Relaxed structures: I-42d AgInTe2(001) on Fm-3m PbTe(100)

1 cell of AgInTe2(001) on 2 of PbTe(100), with [100] along [001]; the film is strained by +0.2% and +0.2% in the plane and −0.2% along its normal. The learned potential PET-MAD placed the film on the substrate, for up to three pairs of terminations. DFT then relaxed up to 6 Å on each side of the interface, with the rest of the substrate held and the rest of the film rigid, and the same atoms of each slab alone.

The interface (7 Ag, 7 In, 14 Pb and 28 Te atoms), relaxed in r2SCAN+rVV10:
56
Lattice="4.6017 4.6017 0 -4.6017 4.6017 0 0 0 60.48" pbc="T T F"
Te 2.296 2.303 7.669
Te 2.296 6.905 7.669
Pb -0.006 0.011 7.819
Pb -0.006 4.613 7.819
Pb -2.298 2.302 10.791
Pb -2.298 6.903 10.791
Te 0 4.597 10.891
Te 0 9.199 10.891
Pb 0 0 14.184
Te -2.301 2.301 14.184
Te 2.301 2.301 14.184
Pb 0 4.602 14.184
Te 0 0 17.438
Pb -2.301 2.301 17.438
Pb 2.301 2.301 17.438
Te 0 4.602 17.438
Pb 0 0 20.692
Te -2.301 2.301 20.692
Te 2.301 2.301 20.692
Pb 0 4.602 20.692
Te 0.01 9.192 23.927
Te 0.004 4.587 24.003
Pb -2.307 6.882 24.023
Pb 2.295 6.882 24.073
Pb -0.062 4.573 27.07
Pb 4.499 4.595 27.086
Te -2.3 6.892 27.208
Te 2.296 6.881 27.224
Te -3.43 5.031 30.114
Ag -0.171 1.969 31.826
In 0.246 8.066 32.104
Te 2.393 2.869 33.302
Te -2.022 2.817 33.583
Ag -2.053 5.284 35.011
In 2.519 5.043 35.081
Te 0.255 0.477 36.641
Te 0.213 5.108 36.64
In 0.236 2.793 38.223
Ag 0.236 7.395 38.226
Te -2.079 2.772 39.809
Te 2.55 2.815 39.811
In -2.067 5.095 41.39
Ag 2.534 5.097 41.392
Te 0.213 0.507 42.974
Te 0.255 5.078 42.975
Ag 0.236 2.794 44.56
In 0.236 7.395 44.557
Te -2.052 2.815 46.145
Te 2.523 2.772 46.143
Ag -2.302 5.117 47.739
In 2.58 5.073 47.701
Te 0.177 5.188 49.171
Te 0.153 0.387 49.489
In -0.416 2.868 50.634
Ag 1.117 7.013 50.921
Te -1.873 3.375 52.794

The strained slab of I-42d AgInTe2(001) alone (7 Ag, 7 In and 14 Te atoms), relaxed in r2SCAN+rVV10:
28
Lattice="4.6017 4.6017 0 -4.6017 4.6017 0 0 0 35.84" pbc="T T F"
Te -3.758 4.92 6.53
Ag -0.17 1.919 8.392
In 0.258 8.052 8.645
Te 2.391 2.87 9.822
Te -2.023 2.839 10.124
In 2.483 5.047 11.6
Ag -2.089 5.309 11.55
Te 0.221 0.477 13.165
Te 0.178 5.109 13.164
In 0.202 2.793 14.747
Ag 0.202 7.396 14.75
Te -2.113 2.772 16.333
Te 2.516 2.815 16.335
In -2.101 5.095 17.915
Ag 2.5 5.097 17.917
Te 0.178 0.507 19.498
Te 0.221 5.078 19.5
Ag 0.202 2.794 21.084
In 0.202 7.395 21.081
Te -2.086 2.815 22.669
Te 2.489 2.772 22.667
In 2.546 5.073 24.225
Ag -2.337 5.117 24.264
Te 0.143 5.188 25.696
Te 0.118 0.388 26.014
In -0.45 2.868 27.158
Ag 1.083 7.013 27.445
Te -1.907 3.376 29.318
